Relaxed surfaces of FeSi2 (C2/m)

Miller indices refer to the conventional cell with roughly a = 8.4 Å, b = 2.9 Å, c = 7.1 Å, beta = 118.5°. A slab's termination, or an adsorbate's site, needn't be the most stable one. Unless it was free, the lattice is the bulk crystal's, which may come from another functional.

A (20-1) slab (4 Fe and 8 Si atoms), relaxed in RPBE:
12
Lattice="2.8644 0 0 1.4322 6.2601 0 0 0 20.9586" pbc="T T F"
Si 2.864 1.117 7.124
Si 1.432 3.666 7.252
Fe 2.864 5.52 7.928
Fe 1.432 1.84 8.929
Si 2.864 3.598 9.372
Si 2.864 0.037 9.658
Si 1.432 1.647 11.3
Si 2.864 4.346 11.586
Fe 1.432 6.104 12.03
Fe 2.865 2.424 13.031
Si 1.432 4.278 13.707
Si 1.432 0.567 13.834

A (20-1) slab with C added as an adsorbate (1 C, 8 Fe and 16 Si atoms), relaxed in RPBE with the first 12 atoms held:
25
Lattice="5.7287 0 0 1.4322 6.2601 0 0 0 20.9586" pbc="T T F"
Si 2.864 1.117 5.874
Si 5.729 1.117 5.874
Si 1.432 3.666 6.002
Si 4.297 3.666 6.002
Fe 2.864 5.52 6.678
Fe 5.728 5.52 6.678
Fe 1.432 1.84 7.679
Fe 4.297 1.84 7.679
Si 2.864 3.598 8.122
Si 5.729 3.598 8.122
Si 2.864 0.037 8.408
Si 5.729 0.037 8.408
Si 1.44 1.619 10.003
Si 4.288 1.63 10.008
Si 2.849 4.344 10.329
Si 5.737 4.375 10.296
Fe 1.436 6.101 10.825
Fe 4.29 6.086 10.896
Fe 5.736 2.439 11.674
Fe 2.857 2.38 11.815
Si 4.317 4.142 12.361
Si 1.416 4.054 12.492
Si 1.369 0.709 12.572
Si 4.352 0.71 12.552
C 1.422 5.798 13.084

A (20-1) slab with O added as an adsorbate (8 Fe, 1 O and 16 Si atoms), relaxed in RPBE with the first 12 atoms held:
25
Lattice="5.7287 0 0 1.4322 6.2601 0 0 0 20.9586" pbc="T T F"
Si 2.864 1.117 5.874
Si 5.729 1.117 5.874
Si 1.432 3.666 6.002
Si 4.297 3.666 6.002
Fe 2.864 5.52 6.678
Fe 5.728 5.52 6.678
Fe 1.432 1.84 7.679
Fe 4.297 1.84 7.679
Si 2.864 3.598 8.122
Si 5.729 3.598 8.122
Si 2.864 0.037 8.408
Si 5.729 0.037 8.408
Si 1.44 1.632 10.037
Si 4.299 1.637 10.075
Si 2.869 4.314 10.333
Si 5.739 4.301 10.362
Fe 1.425 6.087 10.786
Fe 4.304 6.066 10.77
Fe 2.861 2.391 11.801
Fe 5.753 2.399 11.868
Si 1.447 0.52 12.482
Si 1.507 4.297 12.475
Si 4.247 4.307 12.486
Si 4.276 0.451 12.586
O 2.846 5.228 13.481

A (20-1) slab with O added as an adsorbate (8 Fe, 1 O and 16 Si atoms), relaxed in RPBE with the first 12 atoms held:
25
Lattice="5.7287 0 0 1.4322 6.2601 0 0 0 20.9586" pbc="T T F"
Si 2.864 1.117 5.874
Si 5.729 1.117 5.874
Si 1.432 3.666 6.002
Si 4.297 3.666 6.002
Fe 2.864 5.52 6.678
Fe 5.728 5.52 6.678
Fe 1.432 1.84 7.679
Fe 4.297 1.84 7.679
Si 2.864 3.598 8.122
Si 5.729 3.598 8.122
Si 2.864 0.037 8.408
Si 5.729 0.037 8.408
Si 4.297 1.628 10.041
Si 1.426 1.639 10.07
Si 2.826 4.311 10.336
Si 5.725 4.31 10.349
Fe 1.445 6.081 10.775
Fe 4.3 6.075 10.786
Fe 2.845 2.363 11.85
Fe 5.704 2.416 11.821
Si 4.154 4.238 12.418
Si 4.355 0.514 12.521
Si 1.284 4.369 12.534
Si 1.461 0.49 12.565
O 6.044 5.416 13.614
